Relaxed structures: I-4 Cu2ZnSnSe4(100) on Pnnm RuP2(101)

1 cell of Cu2ZnSnSe4(100) on 2 of RuP2(101), with [010] along [010]; the film is strained by +3.8% and +3.5% in the plane and −5.0% along its normal. The learned potential PET-MAD placed the film on the substrate, for up to three pairs of terminations. DFT then relaxed up to 6 Å on each side of the interface, with the rest of the substrate held and the rest of the film rigid, and the same atoms of each slab alone.

The interface (16 Cu, 72 P, 36 Ru, 32 Se, 8 Sn and 8 Zn atoms), relaxed in r2SCAN+rVV10:
172
Lattice="0 5.8914 0 -11.7309 0 0 0 0 57.6" pbc="T T F"
P -6.91 3.719 7.157
P -1.045 3.719 7.157
P -9.844 5.123 7.152
P -3.979 5.123 7.152
Ru -9.067 3.01 7.562
Ru -3.201 3.01 7.562
Ru -6.132 5.83 7.56
Ru -0.266 5.83 7.56
P -8.33 0.756 7.667
P -2.465 0.756 7.667
P -11.264 2.193 7.669
P -5.399 2.193 7.669
P -8.341 3.682 9.561
P -2.476 3.682 9.561
P -11.271 5.158 9.561
P -5.406 5.158 9.561
Ru -7.622 0.007 9.986
Ru -1.756 0.007 9.986
Ru -10.557 2.941 9.987
Ru -4.691 2.941 9.987
P -9.817 0.751 10.36
P -3.952 0.751 10.36
P -6.888 2.196 10.361
P -1.023 2.196 10.361
P -9.78 3.69 12.058
P -3.914 3.69 12.058
P -6.847 5.147 12.058
P -0.981 5.147 12.058
Ru -9.059 0 12.465
Ru -3.194 0 12.465
Ru -6.126 2.946 12.465
Ru -0.261 2.946 12.465
P -11.271 0.744 12.873
P -5.406 0.744 12.873
P -8.338 2.201 12.873
P -2.473 2.201 12.873
P -11.202 3.69 14.572
P -5.337 3.69 14.572
P -8.27 5.147 14.572
P -2.404 5.147 14.572
Ru -10.482 0 14.98
Ru -4.616 0 14.98
Ru -7.549 2.946 14.98
Ru -1.684 2.946 14.98
P -6.829 0.744 15.387
P -0.963 0.744 15.387
P -9.761 2.201 15.387
P -3.896 2.201 15.387
P -6.76 3.69 17.086
P -0.894 3.69 17.086
P -9.693 5.147 17.086
P -3.827 5.147 17.086
Ru -6.039 0 17.494
Ru -0.174 0 17.494
Ru -8.972 2.946 17.494
Ru -3.107 2.946 17.494
P -8.252 0.744 17.902
P -2.386 0.744 17.902
P -11.184 2.201 17.902
P -5.319 2.201 17.902
P -8.183 3.69 19.6
P -2.317 3.69 19.6
P -11.115 5.147 19.6
P -5.25 5.147 19.6
Ru -7.462 0 20.008
Ru -1.597 0 20.008
Ru -10.395 2.946 20.008
Ru -4.529 2.946 20.008
P -9.674 0.744 20.416
P -3.809 0.744 20.416
P -6.742 2.201 20.416
P -0.876 2.201 20.416
P -9.606 3.69 22.115
P -3.74 3.69 22.115
P -6.673 5.147 22.115
P -0.807 5.147 22.115
Ru -8.885 0 22.522
Ru -3.02 0 22.522
Ru -5.952 2.946 22.522
Ru -0.087 2.946 22.522
P -11.097 0.744 22.93
P -5.232 0.744 22.93
P -8.165 2.201 22.93
P -2.299 2.201 22.93
P -11.033 3.699 24.612
P -5.178 3.695 24.642
P -8.103 5.147 24.63
P -2.251 5.139 24.617
Ru -10.299 0.004 25.011
Ru -1.533 2.948 25.028
Ru -7.373 2.956 25.044
Ru -4.44 5.885 25.06
P -0.801 0.739 25.387
P -6.659 0.756 25.443
P -9.583 2.204 25.428
P -3.73 2.198 25.435
P -0.809 3.724 27.121
P -9.621 5.137 27.202
P -6.694 3.687 27.322
P -3.793 5.117 27.29
Ru -0.082 0.015 27.407
Ru -5.954 0.051 27.529
Ru -8.876 2.902 27.507
Ru -3.01 2.929 27.565
P -11.094 2.204 27.792
P -8.116 0.73 27.889
P -2.265 0.762 27.865
P -5.18 2.159 27.899
Cu -7.591 4.786 29.344
Se -10.222 3.165 29.654
Se -1.072 5.843 29.678
Cu -5.586 1.103 29.925
Sn -2.64 3.739 30.056
Zn -11.2 1.376 30.94
Se -6.734 2.889 31.147
Se -9.542 5.589 31.436
Se -4.081 5.678 31.36
Se -1.111 2.828 31.998
Cu -2.706 1.153 32.816
Sn -8.171 1.397 32.792
Zn -5.437 4.247 32.768
Cu -11.132 4.405 32.895
Se -4.05 2.7 34.117
Se -0.974 5.816 34.066
Se -9.833 2.846 34.218
Se -6.785 5.665 34.277
Zn -11.251 1.29 35.515
Cu -5.362 1.291 35.514
Cu -8.313 4.234 35.505
Sn -2.436 4.236 35.507
Se -6.782 2.815 36.745
Se -9.829 5.617 36.801
Se -3.967 5.791 36.916
Se -0.92 2.72 36.975
Sn -8.301 1.291 38.205
Cu -2.447 1.288 38.203
Cu -11.228 4.237 38.212
Zn -5.386 4.235 38.213
Se -0.916 5.761 39.443
Se -3.964 2.671 39.499
Se -9.833 2.846 39.614
Se -6.785 5.665 39.673
Zn -11.251 1.29 40.911
Cu -5.362 1.291 40.91
Cu -8.313 4.234 40.9
Sn -2.436 4.236 40.903
Se -6.782 2.815 42.141
Se -9.829 5.617 42.197
Se -3.967 5.791 42.312
Se -0.92 2.72 42.371
Sn -8.301 1.291 43.601
Cu -2.447 1.288 43.598
Cu -11.228 4.237 43.608
Zn -5.386 4.235 43.609
Se -0.916 5.761 44.839
Se -3.964 2.671 44.895
Se -9.833 2.846 45.01
Se -6.785 5.665 45.069
Zn -11.188 1.219 46.344
Sn -2.43 4.229 46.254
Cu -8.359 4.292 46.289
Cu -5.353 1.298 46.374
Se -6.866 2.857 47.496
Se -3.933 5.681 47.707
Se -9.641 5.793 47.707
Se -1.054 2.607 47.804
Cu -11.211 4.226 48.132
Cu -3.108 1.761 48.751
Zn -5.43 4.155 48.987
Sn -8.403 1.795 49.387
Se -6.208 0.416 50.344
Se -4.596 2.252 50.464

The strained slab of I-4 Cu2ZnSnSe4(100) alone (16 Cu, 32 Se, 8 Sn and 8 Zn atoms), relaxed in r2SCAN+rVV10:
64
Lattice="0 5.8914 0 -11.7309 0 0 0 0 35.84" pbc="T T F"
Se -10.552 3.301 7.048
Se -0.454 5.151 7.091
Sn -2.63 3.762 8.108
Zn -11.418 1.356 8.473
Cu -9.064 3.813 8.721
Cu -5.446 1.334 9.316
Se -7.018 2.956 9.644
Se -3.873 5.666 9.769
Se -9.907 5.755 9.777
Se -1.083 2.673 9.976
Cu -11.328 4.248 11.108
Zn -5.43 4.352 11.121
Sn -8.381 1.332 11.211
Cu -2.596 1.268 11.195
Se -4.09 2.717 12.444
Se -1.008 5.758 12.406
Se -9.922 2.873 12.574
Se -6.875 5.693 12.632
Zn -11.341 1.317 13.871
Cu -5.452 1.318 13.869
Cu -8.402 4.262 13.86
Sn -2.525 4.264 13.863
Se -6.871 2.843 15.1
Se -9.918 5.645 15.157
Se -1.009 2.747 15.33
Se -4.057 5.819 15.271
Sn -8.391 1.318 16.561
Cu -2.537 1.316 16.558
Cu -11.317 4.264 16.567
Zn -5.475 4.263 16.569
Se -1.006 5.788 17.798
Se -4.053 2.699 17.855
Se -9.922 2.873 17.97
Se -6.875 5.693 18.028
Zn -11.341 1.317 19.267
Cu -5.452 1.318 19.265
Cu -8.402 4.262 19.256
Sn -2.525 4.264 19.259
Se -6.871 2.843 20.496
Se -9.918 5.645 20.553
Se -1.009 2.747 20.726
Se -4.057 5.819 20.667
Sn -8.391 1.318 21.957
Cu -2.537 1.316 21.954
Cu -11.317 4.264 21.963
Zn -5.475 4.263 21.965
Se -1.006 5.788 23.194
Se -4.053 2.699 23.251
Se -9.922 2.873 23.365
Se -6.875 5.693 23.424
Cu -8.448 4.319 24.645
Sn -2.52 4.256 24.609
Zn -11.277 1.246 24.699
Cu -5.442 1.325 24.73
Se -6.955 2.884 25.851
Se -4.022 5.708 26.062
Se -9.73 5.82 26.062
Se -1.143 2.634 26.16
Cu -11.3 4.254 26.487
Cu -3.197 1.788 27.107
Zn -5.519 4.183 27.342
Sn -8.493 1.823 27.742
Se -6.297 0.444 28.699
Se -4.686 2.28 28.82

The interface (16 Cu, 72 P, 36 Ru, 32 Se, 8 Sn and 8 Zn atoms), relaxed in r2SCAN+rVV10:
172
Lattice="0 5.8914 0 -11.7309 0 0 0 0 57.6" pbc="T T F"
P -6.91 3.719 6.926
P -1.045 3.719 6.926
P -9.844 5.123 6.921
P -3.979 5.123 6.921
Ru -9.067 3.01 7.33
Ru -3.201 3.01 7.33
Ru -6.132 5.83 7.329
Ru -0.266 5.83 7.329
P -8.33 0.756 7.436
P -2.465 0.756 7.436
P -11.264 2.193 7.438
P -5.399 2.193 7.438
P -8.341 3.682 9.33
P -2.476 3.682 9.33
P -11.271 5.158 9.33
P -5.406 5.158 9.33
Ru -7.622 0.007 9.755
Ru -1.756 0.007 9.755
Ru -10.557 2.941 9.756
Ru -4.691 2.941 9.756
P -9.817 0.751 10.129
P -3.952 0.751 10.129
P -6.888 2.196 10.13
P -1.023 2.196 10.13
P -9.78 3.69 11.827
P -3.914 3.69 11.827
P -6.847 5.147 11.827
P -0.981 5.147 11.827
Ru -9.059 0 12.234
Ru -3.194 0 12.234
Ru -6.126 2.946 12.234
Ru -0.261 2.946 12.234
P -11.271 0.744 12.642
P -5.406 0.744 12.642
P -8.338 2.201 12.642
P -2.473 2.201 12.642
P -11.202 3.69 14.341
P -5.337 3.69 14.341
P -8.27 5.147 14.341
P -2.404 5.147 14.341
Ru -10.482 0 14.749
Ru -4.616 0 14.749
Ru -7.549 2.946 14.749
Ru -1.684 2.946 14.749
P -6.829 0.744 15.156
P -0.963 0.744 15.156
P -9.761 2.201 15.156
P -3.896 2.201 15.156
P -6.76 3.69 16.855
P -0.894 3.69 16.855
P -9.693 5.147 16.855
P -3.827 5.147 16.855
Ru -6.039 0 17.263
Ru -0.174 0 17.263
Ru -8.972 2.946 17.263
Ru -3.107 2.946 17.263
P -8.252 0.744 17.671
P -2.386 0.744 17.671
P -11.184 2.201 17.671
P -5.319 2.201 17.671
P -8.183 3.69 19.369
P -2.317 3.69 19.369
P -11.115 5.147 19.369
P -5.25 5.147 19.369
Ru -7.462 0 19.777
Ru -1.597 0 19.777
Ru -10.395 2.946 19.777
Ru -4.529 2.946 19.777
P -9.674 0.744 20.185
P -3.809 0.744 20.185
P -6.742 2.201 20.185
P -0.876 2.201 20.185
P -9.606 3.69 21.884
P -3.74 3.69 21.884
P -6.673 5.147 21.884
P -0.807 5.147 21.884
Ru -8.885 0 22.291
Ru -3.02 0 22.291
Ru -5.952 2.946 22.291
Ru -0.087 2.946 22.291
P -11.097 0.744 22.699
P -5.232 0.744 22.699
P -8.165 2.201 22.699
P -2.299 2.201 22.699
P -11.037 3.701 24.38
P -5.175 3.7 24.404
P -8.099 5.145 24.386
P -2.242 5.139 24.398
Ru -7.373 2.952 24.789
Ru -1.492 2.955 24.816
Ru -10.309 5.89 24.807
Ru -4.422 5.889 24.807
P -6.654 0.749 25.184
P -0.803 0.743 25.201
P -9.584 2.205 25.16
P -3.73 2.201 25.216
P -6.717 3.717 27.009
P -0.904 3.699 27.039
P -9.658 5.133 26.983
P -3.808 5.088 27.05
Ru -5.973 0.023 27.205
Ru -8.918 2.949 27.218
Ru -3.05 2.876 27.241
Ru -0.133 0.007 27.284
P -11.128 2.135 27.447
P -8.156 0.792 27.582
P -2.298 0.695 27.699
P -5.216 2.247 27.752
Se -10.078 3.381 29.449
Se -6.96 0.246 29.499
Cu -10.854 1.111 29.514
Cu -1.668 5.609 29.669
Zn -5.202 2.179 30.063
Sn -8.301 4.396 30.876
Se -3.65 0.573 31.21
Se -0.966 3.714 31.253
Se -9.783 0.531 31.637
Se -6.286 3.308 31.955
Cu -8.286 2.072 32.846
Sn -2.329 2.164 32.794
Zn -11.341 4.975 32.843
Cu -5.03 5.255 32.798
Se -6.69 0.644 34.073
Se -9.774 3.481 34.137
Se -0.841 0.59 34.318
Se -3.888 3.662 34.259
Sn -8.222 5.052 35.548
Cu -2.368 5.05 35.545
Cu -11.149 2.107 35.554
Zn -5.307 2.106 35.556
Se -3.885 0.542 36.842
Se -0.837 3.631 36.785
Se -9.754 0.716 36.957
Se -6.706 3.536 37.015
Cu -8.234 2.105 38.243
Sn -2.357 2.107 38.246
Zn -11.172 5.051 38.254
Cu -5.283 5.053 38.252
Se -6.703 0.686 39.483
Se -9.75 3.487 39.54
Se -0.841 0.59 39.713
Se -3.888 3.662 39.655
Sn -8.222 5.052 40.944
Cu -2.368 5.05 40.941
Cu -11.149 2.107 40.95
Zn -5.307 2.106 40.952
Se -3.885 0.542 42.238
Se -0.837 3.631 42.181
Se -9.754 0.716 42.353
Se -6.706 3.536 42.411
Cu -8.234 2.105 43.639
Sn -2.357 2.107 43.642
Zn -11.172 5.051 43.65
Cu -5.283 5.053 43.648
Se -6.703 0.686 44.879
Se -9.75 3.487 44.936
Se -0.841 0.59 45.109
Se -3.888 3.662 45.051
Sn -8.215 5.041 46.331
Cu -11.058 2.05 46.379
Zn -5.309 2.102 46.363
Cu -2.355 5.04 46.371
Se -3.83 0.612 47.627
Se -0.898 3.51 47.57
Se -9.825 0.533 47.829
Se -6.603 3.661 47.861
Cu -8.236 2.116 48.109
Cu -4.608 4.734 48.913
Zn -0.214 5.344 48.865
Sn -2.455 2.158 49.28
Se -0.817 0.791 50.626
Se -3.954 3.491 50.698

The strained slab of I-4 Cu2ZnSnSe4(100) alone (16 Cu, 32 Se, 8 Sn and 8 Zn atoms), relaxed in r2SCAN+rVV10:
64
Lattice="0 5.8914 0 -11.7309 0 0 0 0 35.84" pbc="T T F"
Se -9.801 3.72 6.843
Se -6.633 0.537 6.907
Sn -8.269 5.049 8.232
Cu -10.378 2.451 8.639
Zn -6.041 1.872 8.676
Cu -2.34 5.065 9.405
Se -0.682 3.541 9.631
Se -3.893 0.792 9.664
Se -9.615 0.685 9.913
Se -6.709 3.72 9.948
Cu -8.14 2.17 11.139
Cu -5.096 5.169 11.129
Sn -2.282 2.171 11.18
Zn -11.126 5.084 11.151
Se -6.628 0.719 12.404
Se -9.69 3.53 12.463
Se -0.781 0.633 12.634
Se -3.829 3.705 12.575
Zn -5.247 2.149 13.872
Cu -11.089 2.15 13.871
Sn -8.163 5.096 13.864
Cu -2.309 5.093 13.862
Se -0.778 3.675 15.102
Se -3.825 0.585 15.158
Se -9.694 0.759 15.273
Se -6.646 3.579 15.332
Cu -8.174 2.148 16.559
Sn -2.297 2.15 16.562
Zn -11.112 5.095 16.57
Cu -5.223 5.096 16.569
Se -6.643 0.729 17.8
Se -9.69 3.531 17.856
Se -0.781 0.633 18.03
Se -3.829 3.705 17.971
Zn -5.247 2.149 19.268
Cu -11.089 2.15 19.267
Sn -8.163 5.096 19.26
Cu -2.309 5.093 19.258
Se -0.778 3.675 20.498
Se -3.825 0.585 20.554
Se -9.694 0.759 20.669
Se -6.646 3.579 20.728
Cu -8.174 2.148 21.955
Sn -2.297 2.15 21.958
Zn -11.112 5.095 21.966
Cu -5.223 5.096 21.965
Se -6.643 0.729 23.196
Se -9.69 3.531 23.252
Se -0.781 0.633 23.426
Se -3.829 3.705 23.367
Sn -8.156 5.084 24.647
Cu -10.999 2.093 24.695
Zn -5.25 2.145 24.68
Cu -2.296 5.083 24.688
Se -3.771 0.655 25.944
Se -0.838 3.553 25.887
Se -9.765 0.576 26.146
Se -6.543 3.704 26.177
Cu -8.176 2.16 26.425
Cu -4.548 4.777 27.229
Zn -0.154 5.388 27.181
Sn -2.395 2.201 27.597
Se -0.757 0.834 28.942
Se -3.895 3.535 29.014
